Relaxed structures from a DFT study of the reaction Si-H + NH3 → Si-NH2 + H2 of one molecule with one Si-H bond in hydrogenated amorphous silicon carbonitride (SiCN:H) with 39% H (modelled as Si36N22C28H54)

They can include metastable forms, forms that only their symmetry keeps from distorting, and reference structures, such as a clean host or a free molecule. Many lattices were held, and may come from another functional. Learned potentials proposed many of the starting structures, and made any amorphous part.

A cell of the film after the reaction, with the volatile product taken out (28 C, 55 H, 23 N and 36 Si atoms), relaxed in r2SCAN+rVV10:
142
Lattice="11.5693 0.2679 -0.4327 0.2692 11.4984 0.0281 -0.4302 0.0328 11.6362" pbc="T T T"
C 7.824 11.041 0.022
Si 8.766 0.961 0.212
H 8.216 3.374 0.167
C 5.336 6.859 0.22
N 4.91 2.97 0.294
H 0.339 3.447 0.454
H 0.432 5.346 0.482
H 11.402 8.445 0.625
H 3.523 9.72 0.604
C 0.129 2.402 0.67
Si 3.364 3.662 0.849
C 7.963 2.574 0.881
H 10.964 2.693 1.04
Si 3.64 6.764 0.983
H 6.111 6.791 0.99
C 0.706 8.839 1.014
H 4.73 10.809 0.989
C 4.999 0.243 1.148
Si 1.712 1.5 1.091
Si 0.306 10.659 1.093
C 10.12 0.273 1.452
Si 6.226 3.063 1.456
Si 6.927 11.009 1.722
N 1.734 11.414 1.749
H 10.659 1.17 1.788
H 8.535 2.83 1.792
H 6.388 4.495 1.829
C 3.323 5.173 1.872
C 2.842 2.399 2.18
H 11.591 6.851 2.191
H 4.08 8.885 2.195
C 3.456 8.004 2.386
Si 4.254 1.237 2.513
H 4.24 5.013 2.467
Si 1.645 8.431 2.585
N 6.225 9.763 2.76
N 7.74 0.345 2.866
N 5.667 2.199 2.879
H 6.816 8.975 3.03
Si 9.636 11.24 3.13
C 0.903 6.872 3.207
H 9.581 9.751 3.198
Si 2.071 5.452 3.336
Si 2.059 11.307 3.429
H 5.595 6.718 3.592
N 1.42 9.741 3.714
Si 2.012 2.638 3.819
N 1.064 4.096 3.848
C 3.862 11.558 3.846
Si 6.821 1.405 3.896
Si 4.255 7.285 3.949
N 0.97 1.238 4.041
H 10.167 6.266 3.963
H 7.275 3.583 4.179
H 0.569 6.982 4.245
Si 5.283 10.349 4.152
N 7.678 2.725 4.554
N 3.29 5.883 4.558
H 1.151 9.433 4.636
N 10.491 11.684 4.696
Si 11.317 1.548 4.817
N 10.679 5.961 4.782
N 10.441 3.057 4.874
H 5.392 4.37 4.891
C 5.857 0.346 5.068
H 9.466 8.627 5.146
C 4.691 8.769 5.081
Si -0.071 4.197 5.215
C 3.169 2.737 5.349
Si 4.109 1.031 5.373
Si 4.007 4.498 5.414
H 10.161 6.184 5.623
Si 8.884 3.053 5.726
H 8.226 5.49 5.716
H 3.806 9.062 5.666
H 5.451 8.435 5.806
H 8.289 9.744 5.859
H 6.46 0.18 5.969
C 9.278 9.289 5.997
H 1.483 10.092 6.128
Si 10.617 10.584 6.134
H 0.75 8.465 6.217
C 8.446 4.719 6.46
N 0.893 4.145 6.645
N 0.698 1.383 6.708
C 0.751 9.471 6.664
Si 1.862 2.718 6.792
H 1.45 4.992 6.775
N 3.775 0.249 6.864
H 9.249 8.677 6.905
H 4.479 10.824 6.918
N 8.442 1.946 7.045
H 7.53 4.57 7.046
H 7.453 2.22 7.138
N 4.017 4.898 7.095
H 9.214 5.087 7.153
H 4.111 5.871 7.365
C 10.596 11.44 7.83
H 5.45 2.852 7.858
H 7.146 10.902 7.881
H 2.852 8.601 8.208
Si 0.29 0.785 8.264
Si 8.76 0.835 8.331
Si 4.276 3.677 8.292
Si 1.63 9.457 8.312
Si 3.258 0.73 8.416
C 2.777 2.562 8.4
H 0.69 6.038 8.623
H 11.2 4.977 8.695
N 7.712 11.239 8.656
C 2.014 11.216 8.806
H 10.823 6.665 9.142
H 9.244 8.558 9.104
H 5.537 1.068 9.243
N 0.141 2.122 9.433
C 0.058 5.669 9.435
Si 10.875 10.298 9.353
H 4.624 4.337 9.565
N 0.589 8.835 9.584
C 4.631 0.653 9.692
H 6.63 9.188 9.802
C 9.378 9.304 9.903
H 5.132 11.094 9.919
Si 1.739 2.649 9.963
H 8.454 2.591 9.977
Si 7.739 10.156 10.047
C 8.945 1.61 10.077
Si 10.747 1.786 10.343
H 3.552 9.431 10.549
Si 1.868 11.222 10.636
H 9.652 8.736 10.797
N 1.956 4.03 11.024
Si 1.01 5.491 11.014
C 0.005 11.246 10.996
H 5.058 6.075 11.141
Si 1.342 8.475 11.142
C 2.265 1.336 11.171
C 2.727 9.686 11.224
H 6.568 11.616 11.174
H 5.042 7.84 11.325
Si 4.101 1.353 11.35
N 1.971 6.885 11.359

A cell of the film with the gas or its products, at a minimum along the reaction's path (28 C, 57 H, 23 N and 36 Si atoms), relaxed in r2SCAN+rVV10:
144
Lattice="11.2505 -0.0813 -0.3651 -0.0861 11.3931 0.3412 -0.3669 0.3356 11.7494" pbc="T T T"
H 10.286 4.065 -0.168
Si 7.305 0.166 -0.124
H 9.036 2.834 0.102
Si 10.815 8.052 0.123
C 9.262 3.906 0.176
H 3.574 0.83 0.304
H 0.034 5.916 0.276
Si 3.861 6.329 0.356
Si 2.383 8.69 0.371
Si 5.3 9.004 0.395
H 9.141 9.641 0.484
N 11.089 6.409 0.731
N 9.323 8.661 0.686
Si 8.004 7.544 0.944
N 0.846 9.281 0.875
N 2.472 7.111 1.052
H 9.212 4.189 1.229
N 3.786 9.426 1.197
H 5.889 5.169 1.261
C 7.148 0.1 1.712
C 5.038 5.691 1.713
C 6.454 8.364 1.688
H 6.277 0.712 1.983
H 9.519 6.247 2.041
H 8.022 0.608 2.137
Si 1.194 6.697 2.148
H 4.46 4.938 2.269
N 8.587 6.594 2.285
H 11.03 10.543 2.433
Si 0.763 9.551 2.57
H 9.119 9.445 2.742
Si 5.592 7.08 2.863
Si 6.852 9.808 2.879
H 10.795 4.629 2.993
Si 3.773 9.268 2.98
N 0.384 7.957 3.123
H 1.956 1.094 3.272
N 1.96 5.663 3.269
H 4.019 2.977 3.408
N 2.243 9.907 3.403
H 9.624 1.074 3.583
H 9.222 4.153 3.614
N 4.045 7.606 3.584
C 8.479 9.285 3.63
H 1.571 4.805 3.656
Si 8.45 7.396 3.846
C 5.23 10.101 3.821
C 10.292 4.197 3.86
H 5.099 11.183 3.94
H 10.643 3.17 3.977
N 6.772 7.008 4.164
C 1.76 0.9 4.331
H 5.164 2.047 4.408
C 4.303 2.728 4.439
Si 2.901 6.58 4.44
C 9.265 0.666 4.535
H 0.75 1.273 4.533
H 5.909 4.921 4.603
H 8.213 0.955 4.653
Si 0.181 7.991 4.837
H 5.229 9.662 4.825
Si 9.401 10.198 4.946
Si 1.674 10.495 4.947
H 6.413 6.904 5.108
C 9.878 6.99 5.116
H 9.826 1.156 5.341
Si 2.856 1.978 5.326
C -0.04 9.825 5.331
Si 4.831 4.273 5.363
Si 10.369 5.202 5.431
N 1.768 7.489 5.407
N 1.76 3.27 5.576
N 3.49 5.398 5.582
H 0.843 2.914 5.839
H 8.134 4.533 6.143
Si 2.163 4.632 6.511
C 9.136 4.475 6.592
H 7.776 9.283 6.554
C 8.859 9.493 6.599
C 2.307 10.008 6.638
N 0.603 5.284 6.726
H 6.272 2.965 6.792
H 9.362 3.412 6.773
Si 9.757 7.847 6.845
H 4.895 10.738 6.763
N 3.411 1.376 6.895
C 5.451 3.667 7.026
Si 1.986 8.106 7.004
H 6.646 6.047 7.098
Si 0.496 10.006 7.151
Si 3.598 11.023 7.444
H 8.777 0.575 7.55
H 0.532 5.996 7.459
H 4.126 7.488 7.662
C 0.294 8.241 7.814
Si 4.089 2.705 7.877
H 6.255 8.343 7.952
Si 6.221 5.01 8.096
Si 9.179 10.575 8.085
C 2.886 4.163 8.165
N 8.895 7.028 8.154
C 3.183 7.454 8.229
Si 9.116 5.287 8.262
H 6.273 11.163 8.425
H 2.013 3.818 8.745
C -0.2 10.693 8.735
H 0.192 0.264 8.805
N 5.897 8.576 8.88
H 5.942 1.801 9.021
H 10.407 5.004 8.97
H 7.87 3.443 9.139
Si 3.46 5.719 9.09
N 3.705 10.49 9.1
C 7.692 4.53 9.151
N 5.196 5.831 9.225
C 4.892 1.889 9.327
H -0.011 2.582 9.442
Si 0.318 8.99 9.529
C 8.3 9.771 9.508
Si 6.495 10.121 9.456
Si 3.374 8.783 9.583
N 10.591 2.085 9.746
Si 8.732 7.941 9.666
Si 4.276 0.257 9.982
Si 5.791 7.271 10.034
H 4.891 2.582 10.181
N 10.399 8.155 10.186
H 10.292 2.843 10.356
N 1.839 8.977 10.388
H 8.798 10.245 10.354
H 2.458 1.754 10.558
H -0.113 1.528 10.691
C 2.844 5.436 10.845
Si 7.578 5.112 10.923
H 1.746 5.433 10.89
C 7.496 7.026 10.909
H 3.168 4.404 11.05
C 4.388 7.977 11.016
C 2.857 0.859 11.06
C 5.677 10.727 11.081
H 6.78 1.905 11.176
H 6.313 4.607 11.52
H 1.94 11.56 11.543
H 8.275 11.598 11.631

A cell of the film with the gas or its products, at a minimum along the reaction's path (28 C, 57 H, 23 N and 36 Si atoms), relaxed in r2SCAN+rVV10:
144
Lattice="11.2505 -0.0813 -0.3651 -0.0861 11.3931 0.3412 -0.3669 0.3356 11.7494" pbc="T T T"
Si 7.296 0.162 -0.13
H 9.069 2.819 0.065
C 9.316 3.888 0.112
Si 10.81 8.046 0.124
H 3.602 0.836 0.305
H 0.011 5.899 0.289
Si 3.852 6.325 0.358
Si 2.377 8.687 0.372
Si 5.295 8.997 0.395
H 9.139 9.639 0.496
N 11.079 6.404 0.738
N 9.317 8.656 0.685
Si 8 7.537 0.944
N 0.839 9.277 0.875
N 2.465 7.109 1.056
H 9.351 4.183 1.161
N 3.782 9.42 1.198
H 5.885 5.169 1.257
C 7.16 0.092 1.707
C 5.033 5.686 1.712
C 6.45 8.358 1.687
H 6.3 0.715 1.986
H 9.514 6.242 2.043
H 8.044 0.589 2.124
Si 1.187 6.695 2.151
H 4.46 4.93 2.268
N 8.582 6.589 2.287
H 11.027 10.542 2.431
Si 0.759 9.548 2.57
H 9.117 9.441 2.745
Si 5.586 7.075 2.863
Si 6.85 9.803 2.876
H 10.79 4.64 2.987
Si 3.769 9.264 2.98
N 0.377 7.956 3.124
H 1.955 1.087 3.269
N 1.954 5.66 3.271
H 4.003 2.982 3.404
N 2.239 9.902 3.405
H 9.613 1.081 3.59
H 9.223 4.142 3.607
N 4.04 7.602 3.587
C 8.475 9.281 3.631
H 1.56 4.806 3.661
Si 8.445 7.392 3.846
C 5.227 10.101 3.815
C 10.293 4.2 3.853
H 5.095 11.184 3.928
H 10.66 3.179 3.97
N 6.767 7.006 4.165
C 1.756 0.896 4.328
H 5.152 2.048 4.395
C 4.291 2.729 4.433
Si 2.894 6.577 4.442
C 9.257 0.666 4.54
H 0.747 1.273 4.528
H 5.9 4.92 4.602
H 8.205 0.954 4.662
Si 0.176 7.991 4.838
H 5.229 9.667 4.822
Si 9.396 10.199 4.946
Si 1.668 10.492 4.949
H 6.407 6.902 5.108
C 9.871 6.991 5.117
H 9.821 1.154 5.346
Si 2.851 1.974 5.325
C -0.046 9.824 5.335
Si 4.821 4.27 5.361
Si 10.367 5.202 5.426
N 1.763 7.491 5.406
N 1.749 3.26 5.585
N 3.48 5.393 5.582
H 0.848 2.893 5.885
H 8.129 4.519 6.131
Si 2.155 4.624 6.515
C 9.131 4.471 6.582
H 7.769 9.287 6.559
C 8.852 9.497 6.601
C 2.3 10.004 6.641
N 0.599 5.288 6.719
H 6.265 2.964 6.788
H 9.37 3.41 6.76
Si 9.752 7.847 6.845
H 4.89 10.721 6.764
N 3.415 1.368 6.888
C 5.443 3.664 7.023
Si 1.979 8.103 7.004
H 6.627 6.052 7.099
Si 0.49 10.007 7.157
Si 3.595 11.017 7.443
H 0.528 6.001 7.452
H 8.784 0.577 7.593
H 4.118 7.478 7.663
C 0.287 8.24 7.815
Si 4.079 2.699 7.874
H 6.251 8.327 7.954
Si 6.206 5.008 8.092
N 8.886 7.025 8.15
Si 9.181 10.563 8.094
C 2.876 4.153 8.167
Si 9.108 5.285 8.25
C 3.175 7.446 8.23
H 6.272 11.149 8.42
H 1.999 3.787 8.729
C -0.202 10.694 8.746
H 0.199 0.27 8.806
N 5.893 8.561 8.881
H 5.937 1.789 9.007
H 10.397 5.004 8.957
H 7.833 3.437 9.124
C 7.682 4.528 9.141
Si 3.446 5.708 9.091
N 3.703 10.481 9.1
N 5.184 5.819 9.232
C 4.889 1.88 9.32
H 10.121 2.346 9.476
Si 0.313 8.987 9.532
C 8.294 9.759 9.509
Si 6.488 10.107 9.454
Si 3.369 8.776 9.583
Si 8.728 7.93 9.667
N -0.132 2.302 10.019
Si 5.785 7.259 10.037
H 4.894 2.574 10.173
N 10.395 8.146 10.187
Si 4.186 11.643 10.322
H 0.193 3.192 10.395
N 1.835 8.971 10.39
H 8.787 10.222 10.365
H 2.459 1.738 10.556
H -0.059 1.624 10.78
C 2.823 5.438 10.847
Si 7.592 5.101 10.92
H 1.724 5.468 10.887
C 7.494 7.014 10.909
C 4.382 7.97 11.017
C 2.868 0.857 11.07
H 3.12 4.399 11.056
C 5.676 10.718 11.078
H 6.76 1.903 11.176
H 9.945 4.342 11.428
H 6.341 4.587 11.538
H 1.953 11.559 11.57
H 8.27 11.615 11.607

A cell of the film with the gas or its products, at a minimum along the reaction's path (28 C, 57 H, 23 N and 36 Si atoms), relaxed in r2SCAN+rVV10:
144
Lattice="11.2505 -0.0813 -0.3651 -0.0861 11.3931 0.3412 -0.3669 0.3356 11.7494" pbc="T T T"
Si 7.03 0.369 -0.127
H 6.067 1.479 0.138
C 9.326 3.945 0.137
Si 10.842 8.064 0.105
H 3.487 0.847 0.219
H 0.033 5.906 0.279
Si 3.887 6.341 0.326
Si 2.406 8.701 0.337
H 8.946 2.95 0.395
Si 5.313 9.018 0.358
H 9.139 9.634 0.407
H 0.308 1.036 0.495
N 11.114 6.423 0.723
N 9.347 8.674 0.669
H 0.133 1.669 0.85
N 0.872 9.293 0.849
Si 8.033 7.54 0.913
N 2.498 7.123 1.018
H 9.535 4.457 1.073
N 3.8 9.443 1.151
H 5.911 5.194 1.258
C 6.49 8.368 1.636
C 5.055 5.719 1.698
H 8.701 11.25 1.819
C 7.609 11.347 1.882
H 9.559 6.274 2.027
Si 1.23 6.716 2.125
H 7.501 0.812 2.196
H 4.475 4.97 2.256
N 8.617 6.599 2.265
H 11.058 10.547 2.416
Si 0.803 9.569 2.543
Si 5.622 7.114 2.835
H 9.193 9.367 2.776
Si 6.974 9.816 2.769
Si 3.821 9.331 2.927
H 10.896 4.596 2.99
N 0.424 7.978 3.1
H 1.911 1.127 3.244
N 2.018 5.7 3.247
H 4.059 2.997 3.359
N 2.282 9.945 3.375
H 5.159 11.366 3.416
H 9.563 1.065 3.553
H 9.276 4.207 3.551
H 1.66 4.829 3.637
N 4.097 7.684 3.576
C 8.517 9.237 3.64
C 5.308 10.288 3.578
C 10.337 4.199 3.839
Si 8.473 7.373 3.841
H 10.628 3.155 3.975
N 6.792 6.995 4.14
C 1.756 0.926 4.309
H 5.192 2.061 4.364
C 4.332 2.745 4.393
Si 2.95 6.629 4.415
C 9.241 0.653 4.514
H 0.752 1.293 4.553
H 5.959 4.918 4.563
H 8.185 0.915 4.659
H 5.33 10.132 4.666
Si 0.21 8.004 4.813
Si 9.417 10.191 4.934
Si 1.689 10.519 4.917
H 6.411 6.947 5.08
C 9.913 6.987 5.099
H 9.808 1.158 5.307
Si 2.883 2.001 5.275
Si 4.869 4.288 5.32
C -0.02 9.838 5.312
Si 10.412 5.205 5.41
N 1.8 7.512 5.382
N 1.805 3.31 5.519
N 3.543 5.433 5.546
H 0.884 2.964 5.779
H 8.172 4.539 6.107
Si 2.211 4.661 6.469
H 7.802 9.278 6.546
C 9.171 4.477 6.565
C 8.883 9.495 6.593
C 2.326 10.029 6.603
H 9.395 3.413 6.737
N 0.646 5.299 6.698
H 4.921 10.748 6.716
N 3.438 1.394 6.842
H 6.305 2.98 6.753
Si 9.791 7.849 6.827
C 5.482 3.681 6.988
Si 2.013 8.128 6.977
H 6.681 6.062 7.063
Si 0.52 10.027 7.132
H 0.572 6.001 7.44
Si 3.621 11.041 7.396
H 8.798 0.576 7.568
H 4.151 7.498 7.626
Si 4.113 2.719 7.828
C 0.322 8.261 7.792
H 6.264 8.392 7.933
C 2.919 4.178 8.123
Si 6.247 5.027 8.058
N 8.933 7.028 8.135
Si 9.199 10.563 8.084
Si 9.148 5.286 8.236
C 3.21 7.465 8.195
H 6.312 11.191 8.433
H 2.037 3.83 8.686
C -0.181 10.709 8.728
H 0.223 0.274 8.812
H 10.434 4.984 8.943
N 5.912 8.605 8.867
H 5.942 1.804 8.979
N 3.712 10.498 9.044
H 7.869 3.453 9.11
C 7.713 4.542 9.119
Si 3.488 5.73 9.057
N 5.224 5.848 9.188
C 4.891 1.894 9.282
Si 3.404 8.793 9.545
Si 0.345 8.997 9.51
C 8.318 9.767 9.507
Si 6.514 10.143 9.467
Si 8.761 7.939 9.648
H 7.972 1.292 9.656
Si 4.247 0.265 9.933
Si 5.818 7.283 10.005
H 4.88 2.593 10.128
N 10.427 8.162 10.169
H 8.809 10.258 10.348
N 1.868 8.983 10.356
H 2.399 1.744 10.45
N 8.031 1.133 10.656
C 2.878 5.443 10.814
Si 7.607 5.118 10.896
H 1.78 5.432 10.862
C 7.525 7.028 10.878
C 2.801 0.862 10.971
H 3.211 4.413 11.017
C 4.412 7.984 10.984
H 8.79 1.674 11.052
C 5.642 10.752 11.057
H 9.895 4.16 11.332
H 1.892 11.551 11.433
H 6.346 4.617 11.501

A cell of the film after the reaction, with the volatile product taken out (28 C, 55 H, 23 N and 36 Si atoms), relaxed in r2SCAN+rVV10:
142
Lattice="11.2505 -0.0813 -0.3651 -0.0861 11.3931 0.3412 -0.3669 0.3356 11.7494" pbc="T T T"
Si 7.033 0.37 -0.131
H 6.07 1.479 0.136
C 9.316 3.932 0.145
Si 10.845 8.065 0.104
H 3.498 0.842 0.225
H 0.037 5.908 0.278
Si 3.89 6.342 0.326
Si 2.409 8.702 0.336
Si 5.316 9.019 0.357
H 9.144 9.636 0.407
H 8.906 2.971 0.476
N 11.117 6.424 0.722
N 9.349 8.675 0.666
N 0.875 9.293 0.847
Si 8.036 7.542 0.913
H 9.578 4.485 1.043
N 2.501 7.124 1.018
N 3.802 9.445 1.149
H 5.913 5.194 1.261
C 6.492 8.369 1.635
C 5.056 5.721 1.698
H 8.705 11.25 1.813
C 7.613 11.348 1.878
H 9.562 6.277 2.029
Si 1.233 6.721 2.124
H 7.508 0.814 2.194
H 4.475 4.973 2.257
N 8.619 6.601 2.264
H 11.066 10.562 2.405
Si 0.806 9.575 2.539
Si 5.623 7.116 2.835
H 9.197 9.369 2.776
Si 6.976 9.818 2.767
Si 3.824 9.334 2.925
H 10.899 4.595 2.991
N 0.425 7.984 3.099
H 1.896 1.136 3.249
N 2.018 5.704 3.246
H 4.054 2.998 3.36
N 2.285 9.95 3.373
H 5.162 11.369 3.421
H 9.277 4.213 3.55
H 9.554 1.071 3.556
H 1.66 4.834 3.636
N 4.098 7.688 3.576
C 8.518 9.239 3.639
C 5.311 10.29 3.577
C 10.337 4.201 3.84
Si 8.474 7.375 3.84
H 10.623 3.157 3.978
N 6.794 6.997 4.139
C 1.751 0.928 4.315
H 5.189 2.063 4.364
C 4.329 2.747 4.393
Si 2.951 6.633 4.414
C 9.236 0.654 4.517
H 0.748 1.29 4.569
H 5.958 4.918 4.562
H 8.179 0.91 4.665
H 5.334 10.128 4.664
Si 0.211 8.008 4.812
Si 9.418 10.193 4.934
Si 1.691 10.521 4.917
H 6.413 6.944 5.079
C 9.914 6.99 5.098
H 9.803 1.161 5.31
Si 2.88 2.003 5.277
Si 4.868 4.29 5.319
C -0.019 9.84 5.311
Si 10.413 5.208 5.41
N 1.801 7.516 5.381
N 1.803 3.314 5.52
N 3.543 5.437 5.545
H 0.882 2.969 5.779
H 8.174 4.536 6.109
Si 2.21 4.665 6.469
H 7.803 9.278 6.545
C 9.173 4.478 6.565
C 8.884 9.496 6.593
C 2.327 10.031 6.603
H 9.401 3.414 6.738
N 0.647 5.304 6.698
H 4.921 10.754 6.716
N 3.434 1.396 6.843
H 6.303 2.98 6.752
Si 9.792 7.85 6.826
C 5.481 3.681 6.987
Si 2.015 8.13 6.976
H 6.682 6.062 7.062
Si 0.521 10.029 7.131
H 0.573 6.008 7.439
Si 3.621 11.044 7.396
H 8.799 0.576 7.568
H 4.153 7.499 7.624
Si 4.111 2.721 7.829
C 0.324 8.263 7.791
H 6.268 8.39 7.933
C 2.919 4.181 8.123
Si 6.247 5.027 8.057
N 8.934 7.028 8.134
Si 9.2 10.563 8.084
Si 9.149 5.287 8.237
C 3.212 7.467 8.194
H 6.314 11.189 8.43
H 2.036 3.834 8.685
C -0.179 10.71 8.727
H 0.223 0.274 8.813
H 10.433 4.984 8.947
N 5.915 8.603 8.866
H 5.94 1.805 8.978
N 3.713 10.5 9.044
H 7.868 3.452 9.106
C 7.712 4.54 9.118
Si 3.489 5.732 9.057
N 5.225 5.849 9.187
C 4.89 1.896 9.282
Si 3.406 8.794 9.544
Si 0.347 8.998 9.509
C 8.319 9.768 9.508
Si 6.515 10.142 9.465
H 7.958 1.256 9.64
Si 8.763 7.939 9.648
Si 4.247 0.267 9.934
Si 5.82 7.283 10.005
H 4.88 2.595 10.128
N 10.43 8.162 10.167
H 8.811 10.258 10.348
N 1.87 8.985 10.355
H 2.408 1.753 10.462
N 8.031 1.137 10.645
C 2.88 5.445 10.814
Si 7.605 5.114 10.896
H 1.781 5.434 10.862
C 7.528 7.026 10.878
C 2.803 0.865 10.977
H 8.739 1.76 11.014
H 3.211 4.415 11.017
C 4.415 7.985 10.984
C 5.645 10.753 11.055
H 9.865 4.08 11.322
H 1.888 11.561 11.438
H 6.338 4.619 11.496

A cell of the film after the gas was taken out (28 C, 54 H, 22 N and 36 Si atoms), relaxed in r2SCAN+rVV10:
140
Lattice="11.2505 -0.0813 -0.3651 -0.0861 11.3931 0.3412 -0.3669 0.3356 11.7494" pbc="T T T"
Si 7.3 0.167 -0.128
H 9.104 2.813 0.002
C 9.374 3.876 0.056
Si 10.813 8.047 0.131
H 3.573 0.83 0.307
H 0.006 5.895 0.302
Si 3.855 6.328 0.364
Si 2.38 8.69 0.378
Si 5.296 9.002 0.401
H 9.143 9.642 0.503
N 11.081 6.407 0.748
N 9.321 8.659 0.691
Si 8.003 7.54 0.95
N 0.842 9.276 0.881
H 9.449 4.151 1.109
N 2.47 7.111 1.061
N 3.784 9.425 1.203
H 5.892 5.176 1.263
C 7.161 0.101 1.71
C 5.038 5.692 1.718
C 6.453 8.365 1.692
H 6.3 0.726 1.984
H 9.515 6.244 2.05
H 8.044 0.6 2.125
Si 1.19 6.699 2.156
H 4.466 4.934 2.274
N 8.583 6.592 2.293
H 11.028 10.545 2.436
Si 0.762 9.554 2.573
H 9.121 9.45 2.751
Si 5.59 7.082 2.869
Si 6.852 9.812 2.879
H 10.805 4.64 2.988
Si 3.771 9.271 2.985
N 0.383 7.962 3.131
H 1.95 1.097 3.274
N 1.958 5.667 3.278
H 4.012 2.982 3.41
N 2.241 9.909 3.41
H 9.615 1.084 3.592
H 9.227 4.164 3.595
N 4.043 7.61 3.592
C 8.478 9.289 3.635
H 1.574 4.807 3.664
C 5.23 10.109 3.819
C 10.295 4.209 3.85
Si 8.447 7.4 3.851
H 5.098 11.191 3.932
H 10.646 3.182 3.971
N 6.769 7.014 4.171
C 1.756 0.905 4.334
H 5.16 2.055 4.408
C 4.297 2.734 4.441
Si 2.898 6.586 4.448
C 9.257 0.673 4.543
H 0.746 1.278 4.537
H 5.902 4.927 4.609
H 8.204 0.959 4.661
Si 0.179 7.999 4.843
H 5.232 9.675 4.826
Si 9.398 10.206 4.952
Si 1.67 10.5 4.952
H 6.41 6.911 5.115
C 9.875 7 5.121
H 9.818 1.163 5.349
Si 2.852 1.981 5.329
C -0.044 9.834 5.341
Si 4.823 4.278 5.367
Si 10.365 5.211 5.423
N 1.765 7.498 5.414
N 1.756 3.274 5.578
N 3.484 5.403 5.589
H 0.84 2.916 5.845
H 8.118 4.558 6.113
Si 2.156 4.635 6.516
C 9.116 4.485 6.569
H 7.772 9.294 6.567
C 8.855 9.503 6.607
C 2.304 10.013 6.645
H 9.331 3.418 6.735
N 0.596 5.289 6.722
H 6.262 2.969 6.797
H 4.893 10.74 6.766
N 3.407 1.378 6.897
Si 9.755 7.852 6.85
C 5.44 3.67 7.029
Si 1.982 8.111 7.011
H 6.616 6.062 7.104
Si 0.495 10.018 7.164
Si 3.597 11.026 7.448
H 0.522 5.994 7.461
H 8.779 0.58 7.596
H 4.119 7.482 7.667
C 0.289 8.253 7.822
Si 4.078 2.708 7.881
H 6.252 8.331 7.962
Si 6.205 5.014 8.098
Si 9.177 10.568 8.103
C 2.873 4.163 8.171
Si 9.107 5.282 8.245
N 8.892 7.026 8.153
C 3.177 7.452 8.235
H 6.274 11.15 8.426
H 1.996 3.813 8.742
H 0.2 0.268 8.843
C -0.203 10.702 8.759
H 10.397 4.981 8.94
N 5.892 8.564 8.889
H 5.933 1.798 9.017
H 7.844 3.443 9.123
C 7.681 4.532 9.138
Si 3.447 5.716 9.1
N 3.705 10.488 9.103
N 5.185 5.822 9.241
C 4.885 1.888 9.328
Si 0.317 8.989 9.542
C 8.294 9.759 9.516
Si 6.487 10.11 9.461
Si 3.374 8.781 9.588
Si 8.731 7.93 9.671
Si 4.269 0.257 9.987
Si 5.789 7.26 10.046
H 4.889 2.581 10.182
N 10.398 8.148 10.194
N 1.839 8.976 10.395
H 8.787 10.221 10.372
H 2.45 1.75 10.564
Si 7.618 5.099 10.919
H 1.734 5.438 10.902
C 2.831 5.436 10.855
C 7.501 7.015 10.914
C 4.386 7.973 11.023
C 2.852 0.858 11.066
H 3.152 4.403 11.058
C 5.673 10.725 11.083
H 6.767 1.906 11.176
H 9.988 4.318 11.334
H 6.386 4.572 11.566
H 1.933 11.563 11.554
H 8.27 11.608 11.612
